Relaxed structures: Fm-3m Pt(110) on Pmmn Cu3Al(001)

8 cells of Pt(110) on 4 of Cu3Al(001), with [1-1-4] along [100]; the film is strained by +1.2% and −4.0% in the plane and +2.7% along its normal. The learned potential PET-MAD placed the film on the substrate, for up to three pairs of terminations. DFT then relaxed up to 6 Å on each side of the interface, with the rest of the substrate held and the rest of the film rigid, and the same atoms of each slab alone.

The interface (Al24Cu72Pt72), relaxed in r2SCAN+rVV10:
168
Lattice="-8.3503 0 0 -4.1751 -10.1922 0 0 0 38.4" pbc="T T F"
Al -6.263 -5.098 6.836
Al -2.088 -5.098 6.836
Al -6.263 -0.002 6.836
Al -2.088 -0.002 6.836
Cu -10.436 -7.647 6.881
Cu -6.261 -7.647 6.881
Cu -6.261 -2.551 6.881
Cu -2.086 -2.551 6.881
Cu -8.35 -8.917 7.482
Cu -4.175 -8.917 7.482
Cu -8.349 -6.378 7.482
Cu -4.174 -6.378 7.482
Cu -8.35 -3.821 7.482
Cu -4.175 -3.821 7.482
Cu -8.349 -1.282 7.482
Cu -4.174 -1.282 7.482
Cu -10.439 -8.919 9.028
Cu -6.264 -8.919 9.028
Cu -10.437 -6.372 9.028
Cu -6.262 -6.372 9.028
Cu -6.264 -3.823 9.028
Cu -2.089 -3.823 9.028
Cu -6.262 -1.275 9.028
Cu -2.087 -1.275 9.028
Al -8.351 -7.644 9.736
Al -4.176 -7.644 9.736
Cu -8.351 -5.097 9.713
Cu -4.176 -5.097 9.713
Al -8.351 -2.548 9.736
Al -4.176 -2.548 9.736
Cu -4.176 -0.001 9.713
Cu 0 -0.001 9.713
Cu -10.438 -7.646 11.218
Cu -6.263 -7.646 11.218
Al -6.263 -5.096 11.221
Al -2.088 -5.096 11.221
Cu -6.263 -2.55 11.218
Cu -2.087 -2.55 11.218
Al -6.263 0 11.221
Al -2.088 0 11.221
Cu -8.35 -8.922 11.953
Cu -4.175 -8.922 11.953
Cu -8.35 -6.366 11.953
Cu -4.175 -6.366 11.953
Cu -8.35 -3.826 11.953
Cu -4.175 -3.826 11.953
Cu -8.35 -1.27 11.953
Cu -4.175 -1.27 11.953
Cu -10.438 -8.914 13.403
Cu -6.263 -8.914 13.403
Cu -10.438 -6.374 13.403
Cu -6.263 -6.374 13.403
Cu -6.263 -3.818 13.403
Cu -2.088 -3.818 13.403
Cu -6.263 -1.278 13.403
Cu -2.088 -1.278 13.403
Cu -4.149 -5.106 14.132
Cu -8.378 -10.175 14.17
Al -4.169 -7.658 14.172
Al -8.358 -7.632 14.206
Cu -8.323 -5.092 14.178
Al -8.352 -2.547 14.219
Al -4.167 -2.537 14.164
Cu -0.018 -0.004 14.168
Al -10.502 -10.18 15.636
Al -6.304 -10.175 15.621
Cu -10.434 -7.674 15.64
Cu -6.266 -7.628 15.597
Al -10.35 -5.155 15.619
Al -6.218 -5.084 15.602
Cu -6.253 -2.524 15.656
Cu -2.071 -2.544 15.711
Cu -4.055 -3.869 16.311
Cu -4.098 -6.406 16.375
Cu -4.256 -1.224 16.389
Cu -8.439 -8.879 16.491
Cu -4.242 -8.905 16.453
Cu -8.262 -6.347 16.52
Cu -8.249 -3.789 16.491
Cu -8.407 -1.277 16.473
Cu -6.361 -8.8 17.74
Cu -6.111 -6.327 17.746
Cu -10.317 -6.566 17.836
Cu -1.979 -4.017 17.774
Cu -5.969 -3.806 17.776
Cu -2.294 -1.115 17.835
Cu -10.605 -9.012 17.863
Cu -6.326 -1.271 17.872
Al -4.05 -2.58 18.471
Cu -3.93 -5.293 18.569
Cu -0.351 -0.09 18.626
Cu -7.821 -4.804 18.743
Cu -8.593 -9.957 18.841
Al -4.185 -7.876 19.057
Al -8.064 -7.307 19.1
Pt -9.198 -2.555 19.436
Al -6.86 -2.694 19.882
Pt -9.833 -5.207 19.994
Pt -10.256 -7.813 20.141
Pt -6.48 -9.017 20.206
Pt -5.718 -6.36 20.228
Pt -6.84 -0.194 20.199
Pt -4.668 -3.847 20.431
Pt -3.253 -1.381 20.384
Pt -4.218 -8.379 21.631
Pt -7.98 -7.062 21.631
Pt -7.111 -4.487 21.595
Pt -0.905 -0.769 21.582
Pt -8.855 -9.632 21.686
Pt -3.311 -5.855 21.749
Pt -2.122 -3.323 21.76
Pt -5.756 -1.931 21.91
Pt -6.539 -8.988 23.076
Pt -10.24 -7.735 23.111
Pt -5.607 -6.436 23.099
Pt -9.217 -5.201 23.12
Pt -7.104 -0.037 23.15
Pt -4.515 -3.906 23.214
Pt -8.148 -2.61 23.161
Pt -3.346 -1.334 23.167
Pt -8.904 -9.621 24.541
Pt -4.239 -8.336 24.547
Pt -7.878 -7.089 24.543
Pt -6.859 -4.54 24.542
Pt -3.188 -5.822 24.565
Pt -2.115 -3.271 24.576
Pt -5.795 -1.97 24.622
Pt -1.083 -0.69 24.554
Pt -6.574 -8.991 25.992
Pt -10.228 -7.716 25.992
Pt -5.53 -6.442 25.992
Pt -9.184 -5.168 25.992
Pt -4.487 -3.894 25.992
Pt -8.14 -2.62 25.992
Pt -3.443 -1.346 25.992
Pt -7.096 -0.072 25.992
Pt -8.922 -9.628 27.397
Pt -4.226 -8.354 27.397
Pt -7.879 -7.08 27.397
Pt -3.182 -5.806 27.397
Pt -6.835 -4.532 27.397
Pt -2.138 -3.258 27.397
Pt -5.791 -1.984 27.397
Pt -1.094 -0.71 27.397
Pt -6.573 -8.991 28.832
Pt -10.226 -7.716 28.832
Pt -5.529 -6.442 28.832
Pt -9.182 -5.168 28.832
Pt -4.485 -3.894 28.832
Pt -8.139 -2.62 28.832
Pt -3.442 -1.346 28.832
Pt -7.095 -0.072 28.832
Pt -8.92 -9.629 30.326
Pt -4.223 -8.355 30.326
Pt -7.876 -7.081 30.326
Pt -3.179 -5.807 30.326
Pt -6.832 -4.533 30.326
Pt -2.135 -3.259 30.326
Pt -5.788 -1.985 30.326
Pt -1.091 -0.711 30.326
Pt -6.571 -8.993 31.584
Pt -10.224 -7.719 31.584
Pt -5.527 -6.445 31.584
Pt -9.18 -5.171 31.584
Pt -4.483 -3.897 31.584
Pt -8.136 -2.623 31.584
Pt -3.439 -1.349 31.584
Pt -7.093 -0.074 31.584

The strained slab of Fm-3m Pt(110) alone (Pt72), relaxed in r2SCAN+rVV10:
72
Lattice="-8.3503 0 0 -4.1751 -10.1922 0 0 0 25.6" pbc="T T F"
Pt -6.573 -8.985 7.234
Pt -10.226 -7.71 7.234
Pt -5.529 -6.436 7.234
Pt -9.182 -5.162 7.234
Pt -4.485 -3.889 7.234
Pt -8.138 -2.615 7.234
Pt -3.441 -1.34 7.234
Pt -7.094 -0.066 7.234
Pt -8.922 -9.622 8.497
Pt -4.225 -8.348 8.497
Pt -7.878 -7.074 8.497
Pt -3.181 -5.8 8.497
Pt -6.834 -4.526 8.497
Pt -2.137 -3.252 8.497
Pt -5.791 -1.978 8.497
Pt -1.094 -0.704 8.497
Pt -6.575 -8.986 9.987
Pt -10.228 -7.712 9.987
Pt -5.531 -6.438 9.987
Pt -9.184 -5.164 9.987
Pt -4.487 -3.89 9.987
Pt -8.141 -2.616 9.987
Pt -3.444 -1.342 9.987
Pt -7.097 -0.068 9.987
Pt -8.924 -9.623 11.385
Pt -4.227 -8.349 11.385
Pt -7.88 -7.075 11.385
Pt -3.183 -5.801 11.385
Pt -6.836 -4.527 11.385
Pt -2.139 -3.252 11.385
Pt -5.793 -1.978 11.385
Pt -1.095 -0.705 11.385
Pt -6.575 -8.985 12.806
Pt -10.228 -7.711 12.806
Pt -5.531 -6.437 12.806
Pt -9.184 -5.163 12.806
Pt -4.487 -3.889 12.806
Pt -8.14 -2.615 12.806
Pt -3.443 -1.341 12.806
Pt -7.097 -0.067 12.806
Pt -8.923 -9.622 14.211
Pt -4.226 -8.348 14.211
Pt -7.879 -7.074 14.211
Pt -3.182 -5.8 14.211
Pt -6.835 -4.526 14.211
Pt -2.138 -3.252 14.211
Pt -5.792 -1.978 14.211
Pt -1.095 -0.704 14.211
Pt -6.573 -8.985 15.646
Pt -10.227 -7.711 15.646
Pt -5.53 -6.437 15.646
Pt -9.183 -5.163 15.646
Pt -4.486 -3.889 15.646
Pt -8.139 -2.615 15.646
Pt -3.442 -1.341 15.646
Pt -7.095 -0.067 15.646
Pt -8.92 -9.624 17.14
Pt -4.223 -8.35 17.14
Pt -7.876 -7.075 17.14
Pt -3.179 -5.801 17.14
Pt -6.832 -4.527 17.14
Pt -2.135 -3.253 17.14
Pt -5.789 -1.979 17.14
Pt -1.092 -0.705 17.14
Pt -6.571 -8.987 18.398
Pt -10.224 -7.713 18.398
Pt -5.527 -6.439 18.398
Pt -9.181 -5.165 18.398
Pt -4.484 -3.891 18.398
Pt -8.137 -2.617 18.398
Pt -3.44 -1.343 18.398
Pt -7.093 -0.069 18.398

The interface (Al24Cu72Pt72), relaxed in r2SCAN+rVV10:
168
Lattice="-8.3503 0 0 -4.1751 -10.1922 0 0 0 38.4" pbc="T T F"
Cu -10.44 -8.928 6.84
Cu -6.264 -8.928 6.84
Cu -10.44 -6.362 6.839
Cu -6.265 -6.362 6.839
Cu -6.264 -3.832 6.84
Cu -2.089 -3.832 6.84
Cu -6.265 -1.266 6.839
Cu -2.089 -1.266 6.839
Al -8.351 -7.644 7.362
Al -4.176 -7.644 7.362
Cu -8.35 -5.098 7.441
Cu -4.175 -5.098 7.441
Al -8.351 -2.547 7.362
Al -4.176 -2.547 7.362
Cu -4.175 -0.002 7.441
Cu 0 -0.002 7.441
Cu -10.438 -7.645 8.997
Cu -6.263 -7.645 8.997
Al -10.436 -5.096 8.983
Al -6.261 -5.096 8.983
Cu -6.263 -2.549 8.997
Cu -2.087 -2.549 8.997
Al -6.261 0 8.983
Al -2.086 0 8.983
Cu -8.35 -8.911 9.688
Cu -4.175 -8.911 9.688
Cu -8.351 -6.378 9.689
Cu -4.176 -6.378 9.689
Cu -8.35 -3.815 9.688
Cu -4.175 -3.815 9.688
Cu -8.351 -1.282 9.689
Cu -4.176 -1.282 9.689
Cu -10.438 -8.916 11.168
Cu -6.263 -8.916 11.168
Cu -10.438 -6.373 11.167
Cu -6.263 -6.373 11.167
Cu -6.263 -3.82 11.168
Cu -2.087 -3.82 11.168
Cu -6.263 -1.277 11.167
Cu -2.088 -1.277 11.167
Al -8.35 -7.644 11.91
Al -4.175 -7.644 11.91
Cu -8.35 -5.096 11.897
Cu -4.175 -5.096 11.897
Al -8.35 -2.548 11.91
Al -4.175 -2.548 11.91
Cu -4.175 0 11.897
Cu 0 0 11.897
Cu -10.438 -7.644 13.376
Cu -6.263 -7.644 13.376
Al -6.263 -5.096 13.363
Al -2.088 -5.096 13.363
Cu -6.263 -2.548 13.376
Cu -2.088 -2.548 13.376
Al -6.263 0 13.363
Al -2.088 0 13.363
Cu -4.16 -8.871 14.05
Cu -8.338 -1.299 14.026
Cu -8.376 -6.377 14.129
Cu -4.18 -6.325 14.149
Cu -8.329 -3.88 14.082
Cu -8.389 -8.934 14.155
Cu -4.154 -3.818 14.166
Cu -4.195 -1.273 14.171
Cu -6.295 -8.91 15.555
Cu -6.281 -6.363 15.568
Cu -10.473 -6.349 15.65
Cu -6.189 -3.828 15.621
Cu -2.071 -3.846 15.597
Cu -2.091 -1.286 15.584
Cu -10.459 -8.913 15.742
Cu -6.232 -1.286 15.712
Cu -4.238 -10.191 16.012
Al -8.341 -2.638 16.127
Al -8.416 -7.579 16.32
Al -4.238 -7.6 16.282
Cu -8.305 -10.176 16.36
Cu -8.354 -5.089 16.363
Al -4.01 -2.58 16.399
Cu -4.13 -5.099 16.521
Cu -6.364 -7.783 17.727
Al -6.284 -5.228 17.767
Cu -10.634 -7.508 17.95
Al -1.989 -4.834 17.938
Cu -5.879 -2.734 17.902
Cu -1.749 -2.176 17.913
Cu -7.725 -1.256 17.856
Cu -4.177 -9.128 18.107
Cu -8.56 -8.784 18.377
Cu -3.949 -1.242 18.445
Cu -8.054 -3.63 18.607
Cu -8.474 -6.205 18.693
Cu -4.576 -6.649 18.932
Cu -4.03 -4.045 18.964
Al -6.265 -9.774 19.241
Al -6.24 -0.138 19.32
Pt -10.761 -6.086 20.119
Pt -6.258 -4.855 20.136
Pt -1.665 -3.51 20.145
Pt -8.724 -1.055 20.059
Pt -7.038 -7.525 20.227
Pt -11.805 -8.581 20.367
Pt -5.293 -2.287 20.367
Pt -8.309 -9.988 20.537
Pt -8.523 -5.503 21.579
Pt -7.612 -2.995 21.626
Pt -9.545 -7.966 21.729
Pt -4.849 -6.701 21.686
Pt -3.857 -4.209 21.676
Pt -5.811 -9.357 21.753
Pt -2.767 -1.704 21.753
Pt -6.545 -0.408 21.834
Pt -7.215 -7.4 23.096
Pt -2.53 -6.114 23.12
Pt -6.221 -4.845 23.096
Pt -1.491 -3.624 23.107
Pt -8.273 -9.954 23.216
Pt -3.576 -8.643 23.197
Pt -5.181 -2.319 23.168
Pt -0.461 -1.076 23.176
Pt -8.536 -5.504 24.539
Pt -3.853 -4.229 24.549
Pt -5.934 -9.31 24.583
Pt -9.583 -8.025 24.581
Pt -4.912 -6.752 24.558
Pt -7.51 -2.972 24.565
Pt -2.794 -1.697 24.581
Pt -6.467 -0.406 24.612
Pt -8.287 -9.958 26.001
Pt -3.59 -8.684 26.001
Pt -7.244 -7.41 26.001
Pt -2.546 -6.136 26.001
Pt -6.2 -4.862 26.001
Pt -1.503 -3.588 26.001
Pt -5.156 -2.314 26.001
Pt -0.459 -1.04 26.001
Pt -5.939 -9.322 27.406
Pt -9.592 -8.048 27.406
Pt -4.895 -6.774 27.406
Pt -8.548 -5.5 27.406
Pt -3.851 -4.226 27.406
Pt -7.504 -2.952 27.406
Pt -2.807 -1.677 27.406
Pt -6.46 -0.404 27.406
Pt -8.286 -9.958 28.841
Pt -3.589 -8.684 28.841
Pt -7.242 -7.41 28.841
Pt -2.545 -6.136 28.841
Pt -6.198 -4.862 28.841
Pt -1.501 -3.588 28.841
Pt -5.155 -2.314 28.841
Pt -0.458 -1.04 28.841
Pt -5.936 -9.323 30.336
Pt -9.589 -8.049 30.336
Pt -4.892 -6.775 30.336
Pt -8.545 -5.501 30.336
Pt -3.848 -4.227 30.336
Pt -7.501 -2.953 30.336
Pt -2.804 -1.679 30.336
Pt -6.457 -0.405 30.336
Pt -8.284 -9.961 31.594
Pt -3.587 -8.687 31.594
Pt -7.24 -7.412 31.594
Pt -2.543 -6.139 31.594
Pt -6.196 -4.864 31.594
Pt -1.499 -3.591 31.594
Pt -5.152 -2.317 31.594
Pt -0.455 -1.042 31.594
